Relaxed structures from a DFT study of the (31-44) twin boundary in WC-type MoP

They can include metastable forms and reference structures, such as a clean host or a free molecule. Learned potentials proposed many of the starting structures, and made any amorphous part.

One form of the boundary (44 Mo and 44 P atoms), relaxed in r2SCAN:
88
Lattice="4.5373 0 0 -2.2305 11.4345 0 0 0 25.0581" pbc="T T T"
P 1.253 10.078 0.224
Mo -1.015 9.167 0.396
P 0.096 1.618 0.761
Mo 2.361 0.706 0.941
P 1.238 4.584 1.278
Mo 3.502 3.665 1.438
P 2.401 7.561 1.862
Mo 0.139 6.676 2.032
P -0.978 10.53 2.459
Mo 1.283 9.603 2.635
P 2.387 2.095 2.94
Mo 0.13 1.18 3.16
P 3.515 5.064 3.429
Mo 1.273 4.146 3.678
P 0.152 7.973 4.142
Mo 2.368 7.065 4.239
P 1.368 10.985 4.688
Mo -0.927 9.988 4.906
Mo 2.403 1.703 5.29
P 0.12 2.566 5.298
Mo 3.453 4.572 5.718
P 1.129 5.64 5.762
P -0.018 11.208 6.764
Mo -0.021 0.59 6.924
P -1.065 8.195 6.982
Mo 1.188 9.158 7.289
P 2.307 5.192 7.715
Mo -0.007 6.163 7.947
P 1.118 2.284 8.258
Mo 3.354 3.141 8.456
P 2.266 10.685 8.89
Mo 2.235 0.218 9.102
P 1.171 7.778 9.316
Mo -1.093 8.651 9.511
P -0.063 4.76 9.931
Mo 2.229 5.69 10.121
P 3.37 1.807 10.534
Mo 1.092 2.713 10.689
P -0.035 10.247 11.069
Mo 2.237 11.177 11.278
P -1.157 7.294 11.565
Mo 1.112 8.211 11.762
P 2.207 4.333 12.162
Mo -0.057 5.234 12.343
P 1.054 1.356 12.753
Mo 3.322 2.268 12.925
P 2.211 9.816 13.29
Mo -0.054 10.729 13.471
P 1.069 6.85 13.807
Mo -1.195 7.769 13.967
P -0.094 3.873 14.391
Mo 2.168 4.758 14.561
P 3.285 0.904 14.988
Mo 1.023 1.831 15.164
P -0.08 9.339 15.469
Mo 2.177 10.254 15.689
P -1.209 6.371 15.958
Mo 1.033 7.289 16.208
P 2.155 3.461 16.671
Mo -0.061 4.37 16.768
P 0.939 0.45 17.217
Mo 3.234 1.446 17.435
P 2.187 8.868 17.827
Mo -0.096 9.732 17.819
Mo -1.146 6.862 18.247
P 1.178 5.794 18.291
P 2.325 0.226 19.293
P 3.371 3.239 19.511
Mo 2.328 10.844 19.453
Mo 1.118 2.277 19.818
P 0 6.242 20.244
Mo 2.314 5.272 20.476
P 1.189 9.15 20.787
Mo -1.047 8.293 20.985
P 0.041 0.75 21.419
Mo 0.072 11.217 21.632
P 1.136 3.657 21.845
Mo 3.4 2.784 22.04
P 2.37 6.674 22.461
Mo 0.078 5.744 22.65
P -1.063 9.628 23.063
Mo 1.214 8.721 23.218
P 2.342 1.188 23.598
Mo 0.07 0.258 23.807
P 3.464 4.141 24.094
Mo 1.195 3.223 24.291
P 0.1 7.101 24.691
Mo 2.364 6.2 24.872

One form of the boundary (44 Mo and 44 P atoms), relaxed in r2SCAN:
88
Lattice="4.5373 0 0 -2.2305 11.4345 0 0 0 25.0804" pbc="T T T"
Mo 2.784 7.736 0.061
P 3.905 0.193 0.466
Mo -0.592 10.711 0.63
P 0.534 3.145 1.055
Mo 2.796 2.241 1.202
P 1.666 6.141 1.564
Mo -0.602 5.214 1.79
P -1.726 9.106 2.072
Mo 0.545 8.192 2.278
P 1.675 0.643 2.672
Mo 1.728 11.159 2.858
P 2.821 3.57 3.276
Mo 0.567 2.682 3.484
P -0.566 6.596 3.823
Mo 1.655 5.608 3.965
P 0.69 9.544 4.354
Mo -1.623 8.759 4.464
Mo 1.657 0.097 5.01
P 3.85 0.947 5.05
Mo 2.831 3.099 5.599
P 0.435 4.297 5.634
P 1.791 7.116 5.811
Mo 0.647 2.048 6.686
P -0.501 9.552 6.717
Mo 1.842 10.553 6.995
P 3.113 6.624 7.478
Mo 0.702 7.664 7.828
P 1.944 3.674 7.94
Mo -0.372 4.551 8.104
P 0.657 0.652 8.562
Mo 2.966 1.615 8.763
P 1.885 9.264 9.092
Mo -0.388 10.115 9.275
P 0.66 6.164 9.695
Mo 2.942 7.133 9.883
P -0.441 3.21 10.195
Mo 1.825 4.14 10.387
P 2.926 0.266 10.774
Mo 0.659 1.167 10.977
P -0.44 8.741 11.32
Mo 1.828 9.642 11.519
P 2.923 5.758 11.906
Mo 0.662 6.676 12.098
P 1.795 2.786 12.423
Mo -0.477 3.699 12.602
P -1.598 11.242 13.006
Mo 2.899 0.724 13.17
P 1.772 8.29 13.595
Mo -0.489 9.193 13.742
P 0.64 5.294 14.104
Mo 2.908 6.22 14.33
P 4.033 2.328 14.612
Mo 1.761 3.242 14.818
P 0.632 10.792 15.212
Mo 0.578 0.275 15.398
P -0.514 7.864 15.816
Mo 1.74 8.752 16.024
P 2.873 4.838 16.363
Mo 0.652 5.827 16.505
P 1.617 1.89 16.894
Mo 3.93 2.675 17.004
P -1.543 10.487 17.59
Mo 0.65 11.338 17.55
Mo -0.525 8.335 18.139
P 1.872 7.138 18.174
P 0.516 4.319 18.351
Mo 1.66 9.387 19.226
P 2.808 1.882 19.257
Mo 0.464 0.881 19.535
P -0.806 4.81 20.018
Mo 1.605 3.77 20.368
P 0.363 7.761 20.48
Mo 2.678 6.883 20.644
P 1.649 10.782 21.102
Mo -0.659 9.819 21.303
P 0.422 2.17 21.633
Mo 2.695 1.32 21.815
P 1.647 5.271 22.235
Mo -0.635 4.301 22.424
P 2.748 8.225 22.735
Mo 0.482 7.294 22.927
P -0.619 11.168 23.314
Mo 1.648 10.267 23.517
P 2.747 2.694 23.86
Mo 0.479 1.792 24.059
P -0.617 5.677 24.447
Mo 1.644 4.759 24.638
P 0.512 8.649 24.963

One form of the boundary (86 Mo and 86 P atoms), relaxed in r2SCAN:
172
Lattice="9.0747 0 0 2.3068 11.4345 0 0 0 24.5603" pbc="T T T"
P 5.156 8.543 0.015
P 9.695 8.533 0.023
Mo 2.887 7.64 0.198
Mo 7.424 7.641 0.175
P 3.984 0.073 0.559
P 8.543 0.084 0.561
Mo 8.571 10.604 0.725
Mo 4.033 10.594 0.751
P 0.633 3.055 1.095
P 5.158 3.06 1.137
Mo 2.886 2.144 1.275
Mo 7.431 2.131 1.275
P 6.291 6.048 1.624
P 1.755 6.019 1.655
Mo 4.035 5.142 1.836
Mo 8.561 5.116 1.84
P 7.477 9.006 2.208
P 2.949 8.982 2.295
Mo 5.191 8.082 2.442
Mo 9.747 8.084 2.439
P 6.3 0.536 2.73
P 1.76 0.571 2.742
Mo 6.348 11.067 2.946
Mo 10.898 11.071 2.951
P 2.907 3.514 3.298
P 7.44 3.483 3.293
Mo 0.639 2.628 3.529
Mo 5.199 2.59 3.545
P 4.008 6.435 3.941
P 8.597 6.471 3.901
Mo 1.735 5.5 4.026
Mo 6.246 5.485 3.987
P 5.31 9.514 4.491
P 9.921 9.45 4.514
Mo 7.572 8.643 4.615
Mo 3.033 8.491 4.877
P 8.414 0.991 5.002
Mo 1.759 0.147 5.072
Mo 6.269 0.061 5.062
P 4.016 1.006 5.148
Mo 2.855 3.095 5.626
Mo 7.415 3.109 5.628
P 9.471 4.333 5.641
P 5.135 4.092 5.692
P 6.254 6.989 5.782
Mo 0.686 2.08 6.628
P 8.49 9.722 6.726
P 3.956 9.784 6.767
Mo 6.277 10.593 6.928
Mo 10.813 10.648 6.938
P 2.925 6.762 7.074
P 7.646 6.661 7.343
Mo 9.777 7.746 7.378
Mo 5.055 7.776 7.619
P 6.33 3.75 7.735
P 1.886 3.786 7.842
Mo 8.604 4.598 8.011
Mo 4.047 4.743 7.967
P 5.119 0.868 8.319
P 0.56 0.723 8.495
Mo 2.872 1.71 8.635
Mo 7.389 1.738 8.558
P 10.815 9.268 8.927
P 6.319 9.315 8.988
Mo 8.571 10.244 9.135
Mo 4.025 10.184 9.179
P 9.688 6.317 9.417
P 5.15 6.293 9.504
Mo 2.884 7.215 9.631
Mo 7.411 7.222 9.691
P 3.983 3.331 10.026
P 8.516 3.311 10.079
Mo 6.261 4.238 10.223
Mo 1.718 4.259 10.247
P 2.857 0.359 10.626
P 7.375 0.377 10.626
Mo 0.566 1.279 10.834
Mo 5.122 1.274 10.8
P 8.537 8.839 11.145
P 3.994 8.801 11.17
Mo 10.799 9.739 11.344
Mo 6.264 9.744 11.375
P 7.389 5.84 11.713
P 2.845 5.865 11.705
Mo 5.118 6.763 11.895
Mo 9.658 6.773 11.88
P 1.687 2.902 12.303
P 6.226 2.892 12.295
Mo 3.957 3.793 12.455
Mo 8.495 3.794 12.479
P 2.839 11.351 12.841
P 7.397 11.361 12.839
Mo 2.811 0.83 13.005
Mo 7.348 0.841 13.031
P 6.223 8.375 13.417
P 10.748 8.379 13.375
Mo 3.95 9.303 13.555
Mo 8.496 9.29 13.555
P 5.09 5.387 13.904
P 9.626 5.416 13.935
Mo 2.821 6.318 14.12
Mo 7.347 6.292 14.116
P 3.905 2.429 14.488
P 8.432 2.453 14.575
Mo 1.634 3.35 14.719
Mo 6.191 3.352 14.722
P 5.081 10.899 15.01
P 9.622 10.864 15.022
Mo 0.483 0.363 15.231
Mo 5.034 0.368 15.226
P 8.474 7.921 15.578
P 3.941 7.951 15.573
Mo 6.182 8.844 15.826
Mo 10.742 8.806 15.809
P 2.784 4.963 16.181
P 7.373 5 16.221
Mo 5.136 5.95 16.267
Mo 9.646 5.934 16.306
P 6.072 1.92 16.771
P 1.46 1.984 16.795
Mo 3.809 2.792 16.895
Mo 8.348 2.943 17.157
P 2.968 10.444 17.282
Mo 5.112 11.374 17.342
P 7.366 10.429 17.428
Mo 9.623 11.288 17.352
P 1.91 7.101 17.921
Mo 3.966 8.326 17.908
Mo 8.527 8.339 17.906
P 6.247 7.343 17.972
P 5.128 4.445 18.062
Mo 10.696 9.354 18.908
P 2.892 1.712 19.006
P 7.425 1.651 19.047
Mo 0.569 0.787 19.218
Mo 5.105 0.841 19.208
P 8.456 4.672 19.355
P 3.735 4.774 19.623
Mo 1.604 3.688 19.658
Mo 6.327 3.659 19.899
P 5.052 7.685 20.015
P 9.496 7.649 20.123
Mo 7.334 6.692 20.247
Mo 2.777 6.836 20.291
P 6.262 10.567 20.599
Mo 3.993 9.696 20.838
P 10.822 10.712 20.775
Mo 8.51 9.724 20.915
P 0.566 2.166 21.208
P 5.062 2.12 21.268
Mo 2.811 1.191 21.415
Mo 7.356 1.251 21.459
P 1.694 5.117 21.697
P 6.232 5.142 21.784
Mo 8.497 4.22 21.911
Mo 3.971 4.213 21.971
P 7.399 8.103 22.306
P 2.866 8.123 22.359
Mo 5.121 7.197 22.504
Mo 9.663 7.176 22.527
P 4.007 11.058 22.906
P 8.525 11.076 22.906
Mo 6.259 10.161 23.08
Mo 10.816 10.156 23.114
P 2.845 2.596 23.425
P 7.387 2.634 23.45
Mo 0.583 1.696 23.624
Mo 5.117 1.691 23.655
P 3.992 5.594 23.993
P 8.536 5.569 23.985
Mo 1.723 4.662 24.16
Mo 6.263 4.671 24.175

One form of the boundary (44 Mo and 44 P atoms), relaxed in r2SCAN:
88
Lattice="4.5373 0 0 -2.2305 11.4345 0 0 0 25.2122" pbc="T T T"
P 1.77 0.137 0.196
Mo 1.808 10.687 0.366
P 2.927 3.082 0.81
Mo 0.654 2.186 0.964
P -0.501 6.092 1.29
Mo 1.766 5.131 1.443
P 0.687 9.107 1.827
Mo -1.583 8.215 2.005
P 4.072 0.6 2.472
Mo -0.419 11.152 2.625
P 0.689 3.526 3.03
Mo 2.963 2.616 3.249
P 1.779 6.596 3.316
Mo -0.472 5.554 3.656
P -1.503 9.568 4.1
Mo 0.698 8.663 4.233
Mo 4.047 0.085 4.845
P 1.744 1.004 4.959
Mo 0.689 3.19 5.448
P 2.936 3.986 5.451
Mo 1.733 6.02 5.531
P -0.557 7.099 5.559
P 1.697 9.609 6.532
Mo -0.515 10.515 6.764
P 0.604 6.663 7.461
P -0.486 3.645 7.647
Mo 2.843 7.669 7.626
Mo 1.734 4.6 8.027
P 2.839 0.773 8.204
Mo 0.553 1.658 8.49
P -0.502 9.308 8.906
Mo 1.763 10.174 9.053
P 2.813 6.225 9.545
Mo 0.549 7.183 9.751
P 1.689 3.223 9.999
Mo -0.561 4.164 10.185
P 0.548 0.306 10.549
Mo 2.822 1.192 10.713
P 1.702 8.806 11.141
Mo -0.572 9.698 11.333
P 0.537 5.771 11.703
Mo 2.811 6.734 11.907
P 3.935 2.812 12.206
Mo 1.671 3.718 12.416
P 0.537 11.297 12.802
Mo 0.499 0.747 12.972
P -0.62 8.352 13.416
Mo 1.653 9.248 13.57
P 2.808 5.343 13.896
Mo 0.541 6.303 14.049
P 1.62 2.327 14.433
Mo 3.89 3.219 14.611
P -1.766 10.835 15.078
Mo 2.726 0.283 15.231
P 1.618 7.909 15.636
P 0.528 4.838 15.922
Mo -0.656 8.818 15.855
Mo 2.779 5.881 16.262
P 3.81 1.866 16.706
Mo 1.609 2.771 16.839
Mo -1.741 11.35 17.451
P 0.563 10.43 17.565
Mo 0.574 5.415 18.137
P -0.629 7.448 18.057
Mo 1.617 8.244 18.054
P 2.864 4.336 18.165
P 0.61 1.825 19.138
Mo 2.821 0.919 19.37
P 1.703 4.771 20.067
Mo -0.536 3.766 20.232
P 2.793 7.789 20.253
Mo 0.573 6.835 20.633
P -0.532 10.661 20.81
Mo 1.754 9.777 21.096
P 2.809 2.126 21.512
Mo 0.543 1.26 21.659
P -0.507 5.21 22.151
Mo 1.758 4.252 22.357
P 0.618 8.212 22.605
Mo 2.868 7.27 22.791
P 1.759 11.129 23.155
Mo -0.515 10.243 23.319
P 0.605 2.629 23.747
Mo 2.879 1.737 23.939
P 1.77 5.663 24.309
Mo -0.504 4.7 24.513
P -1.628 8.623 24.812
Mo 0.636 7.716 25.022

The cleaved cell (44 Mo and 44 P atoms, net moment 2.1 μB), relaxed in r2SCAN:
88
Lattice="4.5373 0 0 -2.2305 11.4345 0 0 0 38.0581" pbc="T T F"
P 0.029 11.165 6.893
Mo -0.029 0.622 7.287
P -1.14 8.19 7.436
Mo 1.082 9.152 7.801
P 2.275 5.226 7.978
Mo -0.054 6.183 8.344
P 1.106 2.382 8.455
Mo 3.357 3.186 8.858
P 2.271 10.718 9.171
Mo 2.242 0.236 9.35
P 1.141 7.736 9.714
Mo -1.127 8.652 9.887
P -0.016 4.753 10.256
Mo 2.261 5.686 10.439
P 3.358 1.807 10.826
Mo 1.104 2.698 10.999
P -0.018 10.281 11.364
Mo 2.253 11.194 11.588
P -1.158 7.294 11.923
Mo 1.101 8.228 12.123
P 2.214 4.316 12.475
Mo -0.054 5.233 12.676
P 1.054 1.364 13.064
Mo 3.323 2.26 13.251
P 2.227 9.836 13.61
Mo -0.037 10.741 13.786
P 1.068 6.847 14.143
Mo -1.195 7.775 14.305
P -0.092 3.868 14.713
Mo 2.174 4.754 14.885
P 3.292 0.908 15.315
Mo 1.031 1.83 15.487
P -0.068 9.348 15.793
Mo 2.187 10.261 16.012
P -1.207 6.372 16.288
Mo 1.037 7.294 16.538
P 2.159 3.465 16.996
Mo -0.057 4.371 17.095
P 0.947 0.455 17.545
Mo 3.241 1.452 17.761
P 2.196 8.875 18.149
Mo -0.088 9.737 18.144
P 1.18 5.798 18.622
Mo -1.142 6.866 18.576
P 2.33 0.229 19.619
P 3.377 3.243 19.837
Mo 2.332 10.846 19.783
Mo 1.123 2.28 20.15
P 0.004 6.241 20.572
Mo 2.318 5.274 20.807
P 1.194 9.151 21.112
Mo -1.043 8.293 21.314
P 0.043 0.753 21.749
Mo 0.075 11.22 21.959
P 1.139 3.66 22.177
Mo 3.402 2.787 22.372
P 2.375 6.675 22.79
Mo 0.081 5.749 22.984
P -1.062 9.629 23.381
Mo 1.216 8.719 23.542
P 2.343 1.195 23.922
Mo 0.072 0.262 24.136
P 3.463 4.147 24.431
Mo 1.195 3.236 24.626
P 0.097 7.101 25.032
Mo 2.359 6.206 25.203
P 1.242 10.078 25.608
Mo -1.023 9.159 25.761
P 0.094 1.634 26.157
Mo 2.363 0.714 26.312
P 1.217 4.605 26.688
Mo 3.492 3.679 26.834
P 2.382 7.57 27.255
Mo 0.132 6.692 27.44
P -1.015 10.548 27.79
Mo 1.267 9.599 27.997
P 2.384 2.083 28.323
Mo 0.121 1.159 28.548
P 3.505 5.07 28.862
Mo 1.251 4.104 29.082
Mo 2.359 7.075 29.592
P 0.104 7.976 29.675
Mo -0.975 10.104 30.055
P 1.304 10.937 30.21
Mo 2.426 1.651 30.589
P 0.171 2.462 30.771
Mo 3.537 4.562 31.112
P 1.296 5.519 31.165

The cleaved cell (44 Mo and 44 P atoms, net moment 2 μB), relaxed in r2SCAN:
88
Lattice="4.5373 0 0 -2.2305 11.4345 0 0 0 38.0581" pbc="T T F"
P -1.127 8.182 6.646
Mo 1.125 9.073 7.039
P 2.235 5.206 7.193
Mo -0.081 6.167 7.559
P 1.105 2.252 7.748
Mo 3.315 3.203 8.112
P 2.251 10.844 8.202
Mo 2.195 0.217 8.609
P 1.117 7.733 8.924
Mo -1.144 8.696 9.099
P -0.022 4.755 9.473
Mo 2.247 5.664 9.646
P 3.353 1.777 10.03
Mo 1.094 2.709 10.212
P -0.028 10.271 10.568
Mo 2.257 11.163 10.749
P -1.173 7.298 11.105
Mo 1.095 8.226 11.333
P 2.214 4.313 11.697
Mo -0.062 5.236 11.883
P 1.044 1.346 12.265
Mo 3.314 2.257 12.456
P 2.217 9.836 12.799
Mo -0.052 10.728 12.989
P 1.065 6.85 13.345
Mo -1.196 7.777 13.504
P -0.098 3.866 13.918
Mo 2.167 4.756 14.091
P 3.277 0.902 14.509
Mo 1.019 1.824 14.688
P -0.073 9.341 14.997
Mo 2.181 10.256 15.21
P -1.207 6.373 15.489
Mo 1.036 7.291 15.742
P 2.153 3.459 16.197
Mo -0.061 4.37 16.297
P 0.937 0.448 16.739
Mo 3.232 1.445 16.96
Mo -0.089 9.74 17.344
P 2.197 8.872 17.357
P 1.182 5.791 17.823
Mo -1.143 6.861 17.779
P 2.326 0.233 18.821
P 3.38 3.244 19.038
Mo 2.329 10.85 18.982
Mo 1.126 2.285 19.356
P 0.004 6.241 19.773
Mo 2.321 5.271 20.009
P 1.188 9.156 20.31
Mo -1.046 8.295 20.507
P 0.044 0.757 20.951
Mo 0.075 11.226 21.16
P 1.143 3.661 21.383
Mo 3.404 2.792 21.576
P 2.379 6.677 21.988
Mo 0.085 5.747 22.184
P -1.065 9.632 22.575
Mo 1.214 8.721 22.736
P 2.347 1.2 23.128
Mo 0.076 0.269 23.341
P 3.471 4.145 23.637
Mo 1.202 3.238 23.835
P 0.108 7.098 24.229
Mo 2.371 6.202 24.402
P 1.237 10.082 24.791
Mo -1.027 9.156 24.948
P 0.107 1.637 25.366
Mo 2.369 0.727 25.528
P 1.229 4.608 25.894
Mo 3.504 3.684 26.044
P 2.396 7.566 26.443
Mo 0.149 6.697 26.641
P -1.028 10.547 26.961
Mo 1.253 9.575 27.177
P 2.415 2.096 27.555
Mo 0.14 1.174 27.782
P 3.512 5.095 28.062
Mo 1.264 4.126 28.299
Mo 2.382 7.113 28.781
P 0.132 7.993 28.906
P 1.224 10.953 29.191
Mo -1.007 10.106 29.273
Mo 2.435 1.714 29.868
P 0.196 2.647 30.123
Mo 3.492 4.616 30.316
P 1.255 5.576 30.361
Mo 0.166 0.414 30.948
P 0.155 11.072 31.412
